Relaxed point defects in GeSSe (P21/c)

Each is one defect in a periodic cell, named by the atoms that it adds and removes. Nearby atoms may have rearranged, and its site needn't be the most stable one. Unless it was free, the lattice is the bulk crystal's, which may come from another functional.

One S vacancy (Ge16S15Se16, charge +2), loosely relaxed in r2SCAN+rVV10:
47
Lattice="-7.6127 -7.7638 0.3802 7.6127 -7.7638 -0.3802 -6.4733 0 10.9043" pbc="T T T"
Ge 1.05 -14.423 -0.017
Ge -1.048 -0.963 0.283
Se 1.245 -5.215 1.079
Se 4.608 -8.66 1.226
Se 1.365 -12.484 1.284
S -6.588 -8.59 1.512
S -2.568 -12.472 1.614
Se -2.842 -8.481 1.602
S -2.722 -4.851 1.703
Ge -0.659 -4.998 2.531
Ge -0.552 -12.619 2.654
Ge -2.673 -10.607 2.816
Ge -2.724 -2.889 2.832
S -0.621 -3.036 3.612
S -0.658 -10.67 3.763
Se -0.243 -6.87 3.925
Se -4.566 -10.801 4.183
S 3.362 -6.825 4.192
S -4.159 -6.945 4.276
Se -7.938 -6.818 4.318
Se -4.598 -2.985 4.292
Ge -2.155 -6.788 5.305
Ge -4.277 -8.842 5.469
Ge -4.246 -1.052 5.602
Ge -9.789 -6.691 5.787
S -2.268 -8.685 6.479
Se -1.913 -4.745 6.537
Se -1.875 -12.52 6.729
Se 1.461 -8.808 6.664
Se -6.205 -8.649 6.828
S -9.808 -8.679 6.859
S -5.797 -12.522 7.142
S -5.825 -4.957 7.783
Ge -3.773 -12.648 8.127
Ge -5.805 -10.537 8.149
Ge -3.523 -4.94 8.19
Ge -5.762 -2.755 8.571
S -3.813 -10.64 9.149
S -3.643 -2.97 9.301
Se -3.582 -6.978 9.39
S -7.729 -7.068 9.521
S 0.133 -6.833 9.61
Se -7.576 -10.923 9.769
Se -11.204 -6.848 9.794
Ge -5.743 -6.141 9.919
Se -7.704 -2.93 9.886
Ge -8.008 -8.903 10.7

One S vacancy (Ge16S15Se16), relaxed in r2SCAN+rVV10:
47
Lattice="-7.6127 -7.7638 0.3802 7.6127 -7.7638 -0.3802 -6.4733 0 10.9043" pbc="T T T"
Ge 6.557 -8.805 -0.294
Se 4.646 -8.677 1.106
Se 1.375 -12.567 1.25
Se 1.306 -5.048 1.28
S -6.627 -8.669 1.394
Se -2.773 -8.518 1.512
S -2.556 -12.462 1.63
S -2.61 -4.819 1.741
Ge -0.549 -12.657 2.621
Ge -0.586 -4.949 2.688
Ge -2.588 -10.521 2.755
Ge -2.661 -2.84 2.805
S -0.581 -10.714 3.739
S -0.614 -2.957 3.716
Se -4.539 -10.719 4.085
S 3.383 -6.876 4.069
Se -0.268 -6.823 4.071
Se -4.534 -2.997 4.241
Se -7.955 -6.858 4.29
S -4.181 -6.847 4.414
Ge -2.19 -6.754 5.44
Ge -4.295 -8.824 5.467
Ge -4.266 -1.06 5.56
Ge -9.807 -6.717 5.754
S -2.296 -8.733 6.483
Se -1.944 -12.505 6.628
Se 1.477 -8.686 6.622
Se -1.938 -4.862 6.821
S -9.845 -8.665 6.874
Se -6.194 -8.669 6.855
S -5.846 -12.521 7.175
S -5.871 -4.808 7.153
Ge -3.8 -12.663 8.084
Ge -5.863 -10.545 8.232
Ge -3.88 -5.034 8.161
Ge -5.896 -2.878 8.294
S -3.811 -10.672 9.127
S -3.886 -3.079 9.267
Se -3.715 -7.014 9.451
S 0.147 -6.851 9.503
S -7.625 -6.725 9.633
Se -7.792 -2.996 9.704
Se -7.645 -10.651 9.772
Se -11.154 -6.832 9.784
Ge -5.43 -14.479 10.818
Ge -5.684 -6.881 10.783
Ge -7.417 -8.588 10.908

One S vacancy (Ge16S15Se16, charge -2), relaxed in r2SCAN+rVV10:
47
Lattice="-7.6127 -7.7638 0.3802 7.6127 -7.7638 -0.3802 -6.4733 0 10.9043" pbc="T T T"
Ge -0.606 -9.105 0.548
Ge 1.448 -6.932 0.518
Se 4.635 -8.681 1.012
Se 1.348 -4.485 1.125
Se 1.225 -12.505 1.232
Se -2.973 -8.832 1.361
S -6.668 -8.656 1.381
S -2.562 -4.767 1.64
S -2.713 -12.663 1.761
Ge -0.471 -4.792 2.516
Ge -0.674 -12.685 2.652
Ge -2.704 -2.837 2.742
Ge -2.839 -10.638 2.771
S -0.705 -2.894 3.732
S -0.812 -10.785 3.804
Se -0.297 -6.793 3.802
S 3.385 -6.831 4.029
Se -4.658 -2.915 4.095
Se -4.68 -10.742 4.263
Se -7.945 -6.858 4.342
S -4.25 -6.858 4.319
Ge 3.298 -8.801 5.096
Ge -2.203 -6.667 5.219
Ge -2.211 -14.483 5.385
Ge -4.302 -8.778 5.493
S -2.225 -8.612 6.342
Se 1.426 -8.718 6.526
Se -1.971 -4.738 6.542
Se -1.923 -12.567 6.73
S -9.917 -8.686 6.841
Se -6.127 -8.62 6.978
S -5.852 -12.585 7.149
S -5.823 -4.872 7.166
Ge -3.846 -12.66 8.12
Ge -3.761 -5.019 8.116
Ge -5.87 -2.907 8.211
Ge -6.021 -10.618 8.265
S -3.834 -2.976 9.107
S -3.937 -10.698 9.18
Se -3.388 -6.832 9.477
S 0.166 -6.811 9.451
Se -7.909 -10.61 9.557
Se -7.8 -2.957 9.591
Se -11.121 -6.804 9.844
S -7.09 -7.037 10.423
Ge 0.075 -8.778 10.523
Ge -5.441 -14.457 10.823

One S vacancy (Ge16S15Se16, charge -1, atomic moments summing to 0.7 μB), relaxed in r2SCAN+rVV10:
47
Lattice="-7.6127 -7.7638 0.3802 7.6127 -7.7638 -0.3802 -6.4733 0 10.9043" pbc="T T T"
Ge 6.556 -8.797 -0.324
Ge 1.106 -6.994 0.171
Ge -0.817 -8.842 0.269
Se 4.655 -8.675 1.09
Se 1.305 -12.528 1.231
Se 1.328 -4.775 1.205
S -6.638 -8.659 1.389
Se -2.981 -8.684 1.403
S -2.653 -12.561 1.689
S -2.595 -4.787 1.714
Ge -0.62 -12.636 2.609
Ge -0.526 -4.87 2.609
Ge -2.756 -10.568 2.745
Ge -2.68 -2.839 2.803
S -0.703 -10.678 3.684
S -0.647 -2.925 3.736
Se -0.309 -6.831 3.913
S 3.384 -6.847 4.068
Se -4.615 -10.754 4.202
Se -4.597 -2.951 4.193
Se -7.939 -6.805 4.315
S -4.234 -6.861 4.392
Ge -2.204 -6.721 5.332
Ge -2.193 -14.465 5.377
Ge -4.303 -8.814 5.5
Ge -4.276 -1.043 5.541
S -2.255 -8.682 6.416
Se 1.468 -8.7 6.602
Se -1.906 -12.529 6.689
Se -1.941 -4.796 6.658
S -9.854 -8.663 6.85
Se -6.16 -8.628 6.942
S -5.84 -12.55 7.13
S -5.828 -4.839 7.187
Ge -3.819 -12.647 8.086
Ge -3.793 -5.017 8.149
Ge -5.958 -10.593 8.242
Ge -5.866 -2.893 8.281
S -3.89 -10.68 9.149
S -3.829 -3.012 9.191
Se -3.493 -6.906 9.476
S 0.155 -6.838 9.486
Se -7.8 -10.717 9.648
Se -7.782 -2.993 9.676
Se -11.137 -6.804 9.799
S -7.354 -6.917 9.947
Ge -5.431 -14.466 10.814

One S vacancy (Ge16S15Se16, charge +1, atomic moments summing to 0.6 μB), loosely relaxed in r2SCAN+rVV10:
47
Lattice="-7.6127 -7.7638 0.3802 7.6127 -7.7638 -0.3802 -6.4733 0 10.9043" pbc="T T T"
Ge 1.043 -14.449 -0.035
Ge -1.051 -0.987 0.238
Se 1.269 -5.218 1.114
Se 4.612 -8.686 1.194
Se 1.348 -12.539 1.298
S -6.606 -8.617 1.488
S -2.622 -12.474 1.629
Se -2.939 -8.48 1.59
S -2.717 -4.858 1.665
Ge -0.659 -5.034 2.513
Ge -0.605 -12.613 2.635
Ge -2.699 -10.536 2.752
Ge -2.708 -2.911 2.804
S -0.616 -3.065 3.595
S -0.671 -10.657 3.707
Se -0.3 -6.914 3.899
Se -4.553 -10.791 4.201
S 3.363 -6.837 4.165
Se -7.94 -6.805 4.31
Se -4.564 -3.008 4.289
S -4.207 -6.906 4.43
Ge -2.165 -6.792 5.347
Ge -2.175 -14.445 5.387
Ge -4.275 -8.869 5.528
Ge -4.233 -1.059 5.578
S -2.237 -8.709 6.485
Se 1.479 -8.803 6.635
Se -1.823 -4.773 6.583
Se -1.888 -12.507 6.693
S -9.793 -8.675 6.829
Se -6.176 -8.655 6.92
S -5.799 -12.5 7.179
S -5.748 -4.938 7.7
Ge -3.769 -12.628 8.114
Ge -3.487 -4.936 8.192
Ge -5.845 -10.545 8.278
Ge -5.74 -2.781 8.515
S -3.786 -10.663 9.184
S -3.63 -2.96 9.293
Se -3.536 -6.949 9.416
S -7.727 -6.974 9.489
S 0.13 -6.852 9.578
Se -11.218 -6.849 9.765
Se -7.682 -2.957 9.838
Se -7.464 -10.897 9.971
Ge -5.737 -6.182 9.954
Ge -8.624 -8.887 10.301

One S vacancy (Ge16S15Se16, charge +2), relaxed in HSE06:
47
Lattice="-7.6127 -7.7638 0.3802 7.6127 -7.7638 -0.3802 -6.4733 0 10.9043" pbc="T T T"
Ge 1.038 -14.418 -0.003
Ge -1.032 -0.963 0.265
Se 1.221 -5.215 1.094
Se 4.631 -8.681 1.189
Se 1.34 -12.493 1.292
S -6.605 -8.568 1.526
S -2.551 -12.451 1.618
Se -2.82 -8.506 1.594
S -2.726 -4.824 1.682
Ge -0.688 -5 2.525
Ge -0.562 -12.631 2.665
Ge -2.65 -10.597 2.815
Ge -2.714 -2.881 2.813
S -0.636 -3.056 3.608
S -0.657 -10.691 3.768
Se -0.294 -6.856 3.916
Se -4.558 -10.754 4.153
S 3.369 -6.856 4.184
S -4.152 -6.931 4.296
Se -7.961 -6.812 4.335
Se -4.57 -2.975 4.268
Ge -2.175 -6.766 5.32
Ge -4.259 -8.829 5.459
Ge -4.221 -1.072 5.59
Ge -9.803 -6.693 5.798
S -2.278 -8.661 6.474
Se -1.932 -4.746 6.549
Se 1.492 -8.855 6.633
Se -1.884 -12.549 6.749
Se -6.175 -8.655 6.828
S -9.812 -8.658 6.878
S -5.79 -12.515 7.148
S -5.831 -4.956 7.814
Ge -3.783 -12.666 8.129
Ge -5.788 -10.538 8.142
Ge -3.545 -4.955 8.194
Ge -5.749 -2.765 8.574
S -3.822 -10.668 9.151
S -3.646 -3.001 9.3
Se -3.617 -6.968 9.411
S -7.727 -7.066 9.502
S 0.147 -6.838 9.606
Se -7.539 -10.906 9.77
Se -11.212 -6.828 9.825
Ge -5.753 -6.126 9.927
Se -7.678 -2.929 9.884
Ge -8.003 -8.896 10.683

One S vacancy (Ge16S15Se16, charge +1, atomic moments summing to 0.6 μB), relaxed in HSE06:
47
Lattice="-7.6127 -7.7638 0.3802 7.6127 -7.7638 -0.3802 -6.4733 0 10.9043" pbc="T T T"
Ge 1.034 -14.45 -0.02
Ge -1.032 -0.996 0.22
Se 1.248 -5.229 1.119
Se 4.637 -8.705 1.158
Se 1.32 -12.53 1.286
S -6.612 -8.612 1.489
S -2.599 -12.44 1.628
Se -2.928 -8.498 1.579
S -2.711 -4.835 1.652
Ge -0.675 -5.028 2.513
Ge -0.606 -12.617 2.645
Ge -2.672 -10.523 2.761
Ge -2.696 -2.901 2.788
S -0.626 -3.077 3.594
S -0.665 -10.676 3.724
Se -0.34 -6.899 3.896
Se -4.53 -10.766 4.19
S 3.368 -6.87 4.151
Se -7.968 -6.803 4.311
Se -4.544 -2.995 4.255
S -4.195 -6.903 4.428
Ge -2.195 -14.447 5.393
Ge -2.179 -6.772 5.36
Ge -4.259 -8.855 5.516
Ge -4.217 -1.078 5.565
S -2.25 -8.686 6.488
Se 1.512 -8.837 6.621
Se -1.844 -4.78 6.599
Se -1.91 -12.528 6.701
S -9.807 -8.653 6.852
Se -6.141 -8.656 6.928
S -5.794 -12.495 7.173
S -5.75 -4.938 7.73
Ge -3.784 -12.651 8.114
Ge -3.509 -4.948 8.203
Ge -5.832 -10.551 8.263
Ge -5.727 -2.792 8.52
S -3.795 -10.687 9.171
S -3.635 -2.989 9.303
S -7.736 -6.973 9.478
Se -3.571 -6.933 9.453
S 0.141 -6.856 9.586
Se -11.214 -6.837 9.8
Se -7.663 -2.957 9.828
Se -7.437 -10.877 9.973
Ge -5.757 -6.175 9.959
Ge -8.624 -8.882 10.29

One S vacancy (Ge16S15Se16), relaxed in HSE06:
47
Lattice="-7.6127 -7.7638 0.3802 7.6127 -7.7638 -0.3802 -6.4733 0 10.9043" pbc="T T T"
Ge -1.037 -1.046 0.075
Se 4.68 -8.695 1.096
Se 1.347 -12.579 1.264
Se 1.288 -5.074 1.306
S -6.634 -8.651 1.397
Se -2.749 -8.526 1.492
S -2.549 -12.45 1.629
S -2.605 -4.807 1.741
Ge -0.566 -12.663 2.631
Ge -2.569 -10.513 2.736
Ge -0.602 -4.959 2.697
Ge -2.645 -2.842 2.801
S -0.589 -10.727 3.734
S -0.621 -2.98 3.724
Se -4.508 -10.694 4.064
S 3.387 -6.891 4.061
Se -0.292 -6.817 4.085
Se -4.514 -2.983 4.226
Se -7.973 -6.842 4.31
S -4.174 -6.857 4.412
Ge -2.213 -14.47 5.378
Ge -2.205 -6.751 5.449
Ge -4.28 -8.823 5.458
Ge -4.25 -1.062 5.548
S -2.303 -8.719 6.484
Se 1.504 -8.699 6.608
Se -1.967 -12.521 6.654
Se -6.173 -8.681 6.841
Se -1.964 -4.886 6.847
S -9.851 -8.642 6.871
S -5.843 -12.509 7.168
S -5.858 -4.794 7.158
Ge -3.822 -12.671 8.094
Ge -5.847 -10.543 8.218
Ge -3.897 -5.045 8.184
Ge -5.877 -2.873 8.287
S -3.821 -10.693 9.133
S -3.894 -3.098 9.279
Se -3.733 -7.013 9.473
S 0.152 -6.863 9.505
S -7.63 -6.727 9.629
Se -7.773 -2.979 9.68
Se -7.617 -10.63 9.755
Se -11.176 -6.823 9.798
Ge -5.444 -14.473 10.825
Ge -5.705 -6.863 10.776
Ge -7.407 -8.581 10.888

One S vacancy (Ge16S15Se16, charge -1, atomic moments summing to 0.7 μB), relaxed in HSE06:
47
Lattice="-7.6127 -7.7638 0.3802 7.6127 -7.7638 -0.3802 -6.4733 0 10.9043" pbc="T T T"
Ge 1.084 -6.987 0.175
Ge -0.798 -8.844 0.256
Se 4.67 -8.681 1.068
Se 1.275 -12.543 1.247
Se 1.311 -4.794 1.23
Se -2.944 -8.689 1.391
S -6.647 -8.638 1.393
S -2.637 -12.546 1.691
S -2.586 -4.772 1.703
Ge -0.631 -12.648 2.631
Ge -0.543 -4.883 2.618
Ge -2.724 -10.56 2.734
Ge -2.665 -2.831 2.78
S -0.702 -10.701 3.699
S -0.663 -2.949 3.742
Se -0.324 -6.82 3.935
S 3.388 -6.858 4.059
Se -4.579 -10.737 4.179
Se -4.567 -2.931 4.17
Se -7.957 -6.802 4.338
S -4.224 -6.876 4.387
Ge -2.216 -6.717 5.339
Ge -2.211 -14.462 5.384
Ge -4.288 -8.817 5.489
Ge -4.267 -1.043 5.527
S -2.263 -8.668 6.416
Se 1.483 -8.713 6.578
Se -1.932 -12.55 6.71
Se -1.972 -4.812 6.675
S -9.868 -8.648 6.851
Se -6.139 -8.648 6.922
S -5.824 -12.533 7.124
S -5.819 -4.823 7.18
Ge -3.833 -12.658 8.103
Ge -5.942 -10.589 8.233
Ge -3.812 -5.025 8.162
Ge -5.854 -2.886 8.265
S -3.899 -10.7 9.158
S -3.844 -3.031 9.196
Se -3.517 -6.893 9.501
S 0.157 -6.849 9.484
Se -7.781 -10.69 9.63
Se -7.756 -2.97 9.659
Se -11.157 -6.798 9.821
S -7.362 -6.926 9.951
Ge 0.096 -8.795 10.574
Ge -5.449 -14.459 10.821

One S vacancy (Ge16S15Se16, charge -2), relaxed in HSE06:
47
Lattice="-7.6127 -7.7638 0.3802 7.6127 -7.7638 -0.3802 -6.4733 0 10.9043" pbc="T T T"
Ge -0.591 -9.125 0.548
Ge 1.438 -6.954 0.529
Se 4.642 -8.683 0.991
Se 1.319 -4.516 1.138
Se 1.2 -12.521 1.252
Se -2.95 -8.834 1.35
S -6.675 -8.647 1.383
S -2.561 -4.75 1.636
S -2.701 -12.638 1.76
Ge -0.491 -4.803 2.524
Ge -0.686 -12.689 2.669
Ge -2.688 -2.825 2.721
Ge -2.814 -10.622 2.762
S -0.719 -2.914 3.734
S -0.808 -10.79 3.799
Se -0.317 -6.778 3.822
S 3.392 -6.843 4.026
Se -4.628 -2.896 4.071
Se -4.644 -10.738 4.252
S -4.241 -6.877 4.327
Se -7.964 -6.847 4.363
Ge 3.31 -8.804 5.084
Ge -2.214 -6.663 5.233
Ge -2.226 -14.481 5.396
Ge -4.282 -8.789 5.487
S -2.228 -8.599 6.347
Se 1.442 -8.731 6.503
Se -2.005 -4.744 6.549
Se -1.939 -12.588 6.752
S -9.928 -8.675 6.841
Se -6.108 -8.637 6.951
S -5.833 -12.564 7.138
S -5.813 -4.846 7.149
Ge -3.856 -12.664 8.131
Ge -3.78 -5.017 8.124
Ge -5.863 -2.898 8.199
Ge -6.006 -10.61 8.252
S -3.848 -2.985 9.106
S -3.95 -10.716 9.189
Se -7.892 -10.581 9.533
Se -3.41 -6.804 9.498
S 0.173 -6.831 9.453
Se -7.778 -2.941 9.58
Se -11.146 -6.79 9.865
S -7.086 -7.069 10.424
Ge 0.086 -8.784 10.523
Ge -5.457 -14.455 10.837
